Relaxed surfaces of ThRu2 (Fd-3m)

Miller indices refer to the conventional cell with roughly a = 7.7 Å. A slab's termination, or an adsorbate's site, needn't be the most stable one. Unless it was free, the lattice is the bulk crystal's, which may come from another functional.

A (100) slab (48 Ru and 24 Th atoms), relaxed in r2SCAN:
72
Lattice="10.8428 0 0 0 10.7608 0 0 0 27.0771" pbc="T T F"
Th 6.788 5.38 8.285
Th 1.371 10.758 8.272
Ru 10.131 1.44 8.852
Ru 8.877 3.915 8.864
Ru 4.705 6.848 8.86
Ru 3.457 9.326 8.851
Ru 3.572 1.517 9.027
Ru 4.593 3.877 9.023
Ru 8.988 6.879 9.027
Ru 10.012 9.239 9.027
Th 6.82 2.11 9.322
Th 1.351 3.266 9.32
Th 1.385 7.494 9.324
Th 6.764 8.651 9.317
Ru 5.369 0.071 10.429
Ru 2.79 5.318 10.423
Ru 10.787 5.437 10.425
Ru 8.212 10.687 10.427
Ru 0.019 0.125 11.056
Ru 8.138 5.243 11.06
Ru 5.438 5.511 11.06
Ru 2.718 10.629 11.054
Th 9.507 2.684 11.526
Th 4.081 8.072 11.524
Th 4.081 2.693 11.598
Th 9.494 8.065 11.6
Ru 6.832 1.359 12.399
Ru 1.336 4.023 12.398
Ru 1.402 6.739 12.395
Ru 6.751 9.402 12.399
Ru 1.4 1.47 12.647
Ru 6.757 3.909 12.649
Ru 1.335 9.288 12.643
Ru 6.817 6.85 12.652
Th 9.39 0.115 13.549
Th 4.183 10.645 13.547
Th 9.605 5.259 13.55
Th 3.966 5.502 13.551
Ru 2.596 2.656 14.437
Ru 5.552 2.73 14.435
Ru 8.017 8.034 14.439
Ru 0.131 8.108 14.434
Ru 0.027 2.729 14.694
Ru 8.126 2.655 14.693
Ru 2.703 8.04 14.692
Ru 5.446 8.113 14.695
Th 1.363 0.001 15.494
Th 6.784 0.007 15.544
Th 1.362 5.387 15.547
Th 6.783 5.381 15.497
Ru 4.202 1.349 16.022
Ru 3.94 4.04 16.024
Ru 9.624 6.725 16.023
Ru 9.364 9.415 16.024
Ru 9.568 1.281 16.667
Ru 9.423 4.098 16.671
Ru 4.143 6.668 16.67
Ru 4 9.485 16.668
Th 0.786 2.72 17.777
Th 7.366 2.661 17.783
Th 1.941 8.048 17.781
Th 6.205 8.105 17.778
Ru 2.553 0.514 18.068
Ru 5.591 4.88 18.066
Ru 7.973 5.887 18.067
Ru 0.171 10.253 18.066
Ru 5.545 0.613 18.215
Ru 2.607 4.78 18.217
Ru 0.121 5.99 18.218
Ru 8.028 10.155 18.216
Th 4.074 2.697 18.787
Th 9.494 8.068 18.788

A (100) slab (24 Ru and 12 Th atoms), relaxed in r2SCAN with the first 12 atoms held:
36
Lattice="5.3804 0 0 0 10.8428 0 0 0 26.1271" pbc="T T F"
Th 2.69 4.102 11.629
Th 2.69 9.524 11.629
Ru 1.345 1.376 12.588
Ru 4.035 1.376 12.588
Ru 1.345 6.797 12.588
Ru 4.035 6.797 12.588
Th 0 4.07 13.547
Th 0 9.492 13.546
Ru 2.69 0.001 14.496
Ru 2.69 2.711 14.497
Ru 2.69 5.42 14.498
Ru 2.69 8.132 14.497
Th 0 2.296 7.826
Th 0 7.715 7.827
Ru 1.429 4.192 8.786
Ru 3.951 4.192 8.786
Ru 1.429 9.613 8.786
Ru 3.951 9.613 8.786
Th 2.69 1.398 9.804
Th 2.69 6.819 9.804
Ru 0 0.108 10.581
Ru 0 5.529 10.582
Ru 0 2.799 10.692
Ru 0 8.22 10.692
Th 0 1.357 15.418
Th 0 6.776 15.418
Ru 1.453 3.95 16.448
Ru 3.927 3.95 16.448
Ru 1.452 9.371 16.446
Ru 3.928 9.371 16.446
Th 2.69 1.066 17.664
Th 2.69 6.49 17.664
Ru 0 0.418 17.972
Ru 0 5.84 17.972
Ru 0 3.011 18.112
Ru 0 8.435 18.112

A (331) slab (48 Ru and 24 Th atoms, net moment 11.6 μB), relaxed in r2SCAN:
72
Lattice="5.3804 0 0 0 23.6032 0 0 0 26.1457" pbc="T T F"
Ru 0 3.2 8.057
Th 2.69 20.459 8.239
Th 0 8.498 8.352
Ru 2.69 23.365 8.621
Th 2.69 2.748 8.699
Ru 0 11.51 8.806
Th 0 0.278 9.04
Ru 1.31 5.523 9.011
Ru 4.07 5.523 9.011
Ru 1.402 17.352 9.132
Ru 3.978 17.352 9.132
Th 0 14.393 9.247
Th 2.69 11.829 9.291
Ru 0 19.437 9.539
Ru 2.69 7.606 9.579
Ru 2.69 15.392 10.312
Ru 0 3.532 10.447
Ru 1.341 21.535 10.402
Ru 4.039 21.535 10.402
Ru 1.324 9.649 10.59
Ru 4.057 9.649 10.59
Ru 2.69 0.083 11.171
Th 0 6.798 11.306
Th 2.69 18.746 11.252
Ru 0 11.863 11.357
Th 2.69 4.896 11.541
Th 0 16.769 11.611
Ru 1.409 2.185 11.933
Ru 3.972 2.185 11.933
Ru 1.393 13.913 12.014
Ru 3.987 13.913 12.014
Ru 2.69 7.958 12.201
Ru 0 19.885 12.167
Th 0 23.137 12.593
Th 2.69 11.157 12.786
Ru 0 4.372 13.072
Ru 2.69 16.173 13.074
Th 2.69 21.191 13.36
Th 0 9.21 13.551
Ru 2.69 0.786 13.944
Ru 0 12.461 13.978
Ru 1.393 18.434 14.132
Ru 3.988 18.434 14.132
Ru 1.409 6.558 14.212
Ru 3.972 6.558 14.212
Th 0 15.578 14.535
Th 2.69 3.847 14.604
Th 0 1.945 14.839
Ru 0 20.486 14.788
Th 2.69 13.6 14.895
Ru 2.69 8.659 14.974
Ru 1.324 22.699 15.556
Ru 4.057 22.699 15.556
Ru 0 5.211 15.697
Ru 1.341 10.811 15.743
Ru 4.039 10.811 15.743
Ru 2.69 16.953 15.833
Ru 2.69 1.138 16.567
Ru 0 12.908 16.607
Th 0 17.955 16.897
Th 2.69 20.52 16.855
Ru 1.402 14.995 17.014
Ru 3.979 14.995 17.014
Ru 1.31 3.22 17.135
Ru 4.071 3.22 17.135
Th 0 8.464 17.104
Ru 0 20.838 17.339
Th 2.69 5.994 17.446
Ru 2.69 8.979 17.524
Th 0 0.247 17.794
Th 2.69 11.885 17.907
Ru 0 5.542 18.087

A (111) slab (32 Ru and 16 Th atoms, net moment 1.2 μB), relaxed in r2SCAN with the first 26 atoms held:
48
Lattice="5.3804 0 0 0 9.3191 0 0 0 33.3928" pbc="T T F"
Th 2.69 0 12.254
Th 0 4.66 12.254
Ru 2.69 3.106 12.818
Ru 0 7.766 12.818
Th 0 1.553 13.379
Th 2.69 6.213 13.379
Ru 2.69 1.553 15.038
Ru 1.345 3.883 15.038
Ru 4.035 3.883 15.038
Ru 0 6.213 15.038
Ru 1.345 8.543 15.038
Ru 4.035 8.543 15.038
Th 0 1.553 16.696
Th 2.69 6.213 16.696
Ru 2.69 0 17.258
Ru 0 4.66 17.258
Th 2.69 3.106 17.821
Th 0 7.766 17.821
Ru 1.345 0.777 19.481
Ru 4.035 0.777 19.481
Ru 0 3.106 19.481
Ru 1.345 5.436 19.481
Ru 4.035 5.436 19.481
Ru 2.69 7.766 19.481
Th 2.69 3.106 21.141
Th 0 7.766 21.141
Th 0 7.775 8.087
Ru 0 1.203 8.388
Ru 2.69 7.012 8.526
Th 2.69 0.71 8.69
Th 0 4.181 8.833
Ru 2.69 4.755 10.4
Ru 1.344 2.446 10.583
Ru 4.037 2.446 10.583
Ru 1.277 6.933 10.668
Ru 4.103 6.933 10.668
Ru 0 0.11 10.797
Ru 2.69 6.113 21.645
Ru 0 1.621 21.663
Th 2.69 0.005 22.11
Th 0 4.598 23.212
Ru 2.69 4.685 23.764
Ru 0 0.042 23.95
Ru 1.434 2.138 23.882
Ru 3.947 2.138 23.882
Ru 1.351 7.155 23.88
Ru 4.03 7.155 23.88
Th 2.69 9.01 25.374

A (311) slab (48 Ru and 24 Th atoms, net moment 0.6 μB), relaxed in r2SCAN:
72
Lattice="9.4137 0 0 -3.0752 10.312 0 0 0 29.3899" pbc="T T F"
Ru 5.633 10.041 8.239
Th 2.556 3.732 8.549
Th 0.748 9.6 8.488
Th 8.546 2.699 8.789
Th 6.634 7.712 8.875
Ru 1.444 0.747 9.039
Ru -0.078 5.03 9.05
Ru 4.531 5.303 9.125
Ru 3.883 8.034 9.143
Ru 6.25 0.309 9.161
Ru 5.653 3.041 9.198
Ru 2.176 6.389 10.031
Ru 3.939 1.411 10.152
Ru -0.004 7.175 10.908
Th 7.139 4.979 10.983
Th 5.608 10.193 11.036
Ru -0.695 9.607 11.075
Ru 1.578 2.037 11.204
Ru 6.452 1.921 11.319
Ru 4.731 7.033 11.275
Ru 0.928 4.423 11.36
Th 2.413 9.166 11.505
Th 4.013 4.022 11.682
Ru 7.105 7.72 12.187
Ru -0.731 2.615 12.406
Th 3.954 1.135 13.257
Th 2.403 6.35 13.255
Ru 0.059 8.318 13.395
Ru 4.796 8.4 13.485
Ru 6.361 3.272 13.622
Ru 7.083 0.716 13.679
Ru 1.648 3.159 13.675
Ru 5.618 5.863 13.656
Th 0.868 0.161 13.837
Th -0.688 5.364 13.834
Ru 2.415 9.101 14.627
Ru 4.002 3.983 14.738
Th -2.275 7.643 15.492
Th -0.729 2.53 15.62
Ru 0.03 9.851 15.702
Ru 1.643 4.741 15.776
Ru 0.784 7.233 15.77
Ru 4.866 9.717 15.763
Ru 2.422 2.092 15.894
Ru 6.396 4.597 15.959
Th 5.562 1.606 16.17
Th 4.07 6.794 16.17
Ru 0.793 0.159 17.065
Ru -0.676 5.296 17.126
Th 2.33 9.079 17.707
Th 3.945 4.009 17.792
Ru 7.811 0.678 18.1
Ru 3.129 0.844 18.12
Ru 1.598 6.044 18.069
Ru 5.444 8.626 18.237
Ru 6.434 5.894 18.347
Th -0.85 8.19 18.309
Th 0.816 2.95 18.446
Ru 7.136 3.522 18.46
Ru 5.647 1.671 19.315
Ru 3.954 6.701 19.487
Ru 1.661 7.776 20.213
Ru 3.377 2.683 20.27
Ru 6.199 7.38 20.339
Ru 0.691 10.288 20.29
Ru 8.209 1.768 20.386
Ru 2.033 5.054 20.381
Th -0.477 5.407 20.428
Th 0.698 0.235 20.59
Th 5.132 4.368 20.92
Th 3.477 9.589 20.865
Ru -0.99 8.367 21.025

A (210) slab (56 Ru and 28 Th atoms), relaxed in r2SCAN:
84
Lattice="9.4137 0 0 3.0752 13.8991 0 0 0 27.5389" pbc="T T F"
Ru 1.464 2.622 8.148
Ru 6.483 3.622 8.082
Th 8.752 4.993 8.198
Th 5.33 11.754 8.553
Ru 1.901 5.089 8.725
Th 3.75 1.819 8.763
Th 5.088 5.515 8.785
Ru 9.03 11.528 8.876
Th 11.218 12.773 8.873
Ru 8.499 1.818 8.982
Ru 5.658 8.885 9.151
Th 10.14 9.306 9.294
Ru 6.022 0.986 9.45
Ru 1.237 0.309 9.45
Ru 3.394 7.559 9.584
Ru 7.706 7.641 9.655
Ru 6.96 13.193 10.18
Ru 10.201 6.787 10.317
Ru 3.593 10.103 10.275
Ru 7.067 3.423 10.557
Th 1.077 3.386 10.829
Ru 3.186 5.528 11.149
Th 7.239 10.404 11.073
Ru 7.937 5.629 11.16
Ru 4.506 12.419 11.33
Ru 9.424 12.731 11.289
Th 8.513 0.804 11.65
Th 5.471 7.616 11.706
Ru 2.343 0.932 11.904
Ru 11.585 11.43 11.883
Ru 5.37 4.563 11.96
Th 5.201 1.593 12.181
Ru 8.672 7.983 12.236
Th 2.258 8.404 12.437
Ru 4.643 10.41 12.906
Ru 3.112 3.49 12.994
Ru 7.865 3.506 13.003
Ru 9.469 10.454 13.034
Th 10.181 5.577 13.341
Th 6.935 12.659 13.415
Ru 0.747 2.407 13.73
Ru 3.78 6.001 13.703
Ru 10.028 12.955 13.713
Ru 7.023 9.431 13.868
Th 6.999 6.191 14.188
Th 3.696 13.184 14.183
Ru 3.072 1.342 14.489
Ru 7.664 1.549 14.627
Ru 9.368 8.348 14.727
Ru 4.593 8.405 14.672
Th 5.436 3.482 15.061
Th 11.682 10.391 15.159
Ru 5.271 10.862 15.433
Ru 5.562 0.483 15.517
Ru 8.524 3.856 15.611
Ru 2.407 7.376 15.703
Th 2.373 4.219 15.897
Th 8.514 11.256 15.932
Ru 4.637 6.257 16.272
Ru 9.471 6.279 16.271
Ru 10.83 13.277 16.276
Ru 6.096 13.246 16.443
Th 0.751 1.425 16.609
Th 6.922 8.37 16.627
Ru 3.994 1.548 17.01
Ru 7.064 5.293 17.306
Ru 3.764 12.08 17.31
Ru 10.405 8.567 17.372
Ru 4.897 4.095 17.967
Ru 9.721 4.201 18.021
Ru 6.398 11.216 17.99
Ru 10.626 11.177 17.964
Th 7.118 2.394 18.104
Th 3.973 9.553 18.186
Ru 8.539 0.006 18.547
Ru 8.406 9.802 18.461
Ru 2.684 3.139 18.671
Th 2.923 6.096 18.737
Ru 5.165 7.232 18.694
Th 8.854 13.099 18.947
Th 8.726 6.552 19
Ru 0.642 1.845 19.395
Th 5.33 13.739 19.368
Ru 4.622 1.299 19.477

A (110) slab (32 Ru and 16 Th atoms, net moment 3.5 μB), relaxed in r2SCAN:
48
Lattice="9.4137 0 0 -3.0752 8.7971 0 0 0 26.3808" pbc="T T F"
Ru 2.226 2.01 8.149
Ru 5.394 6.411 8.151
Th 4.188 0.606 8.773
Th 7.352 5.003 8.777
Th 3.786 4.118 8.9
Th -2.454 8.517 8.9
Ru 0.569 4.229 9.338
Ru 3.739 8.628 9.337
Ru 8.521 2.002 9.388
Ru 2.275 6.401 9.389
Ru 6.174 2.355 10.263
Ru -0.072 6.753 10.264
Ru 1.649 2.225 10.666
Ru 4.817 6.623 10.667
Ru 3.9 2.238 11.706
Ru 5.387 4.37 11.665
Ru 7.069 6.635 11.707
Ru -0.855 8.767 11.663
Th -0.864 3.909 11.82
Th 2.306 8.309 11.82
Th 8.578 0.57 11.915
Th 2.333 4.969 11.916
Ru 6.262 2.207 13.04
Ru 0.017 6.605 13.042
Ru 1.554 2.206 13.339
Ru 4.724 6.605 13.341
Th 3.871 0.571 14.465
Th 7.041 4.968 14.466
Th 3.843 3.91 14.561
Th -2.401 8.308 14.561
Ru 8.607 2.237 14.673
Ru 0.682 4.369 14.718
Ru 2.362 6.636 14.675
Ru 3.85 8.769 14.716
Ru 6.354 2.225 15.714
Ru 0.112 6.623 15.714
Ru 1.466 2.354 16.117
Ru 4.636 6.754 16.118
Ru 3.812 2.003 16.992
Ru 5.277 4.23 17.044
Ru 6.983 6.4 16.992
Ru -0.968 8.627 17.043
Th -0.916 4.118 17.481
Th 2.249 8.517 17.481
Th 8.889 0.605 17.603
Th 2.65 5.004 17.608
Ru 6.932 2.013 18.23
Ru 0.689 6.408 18.232
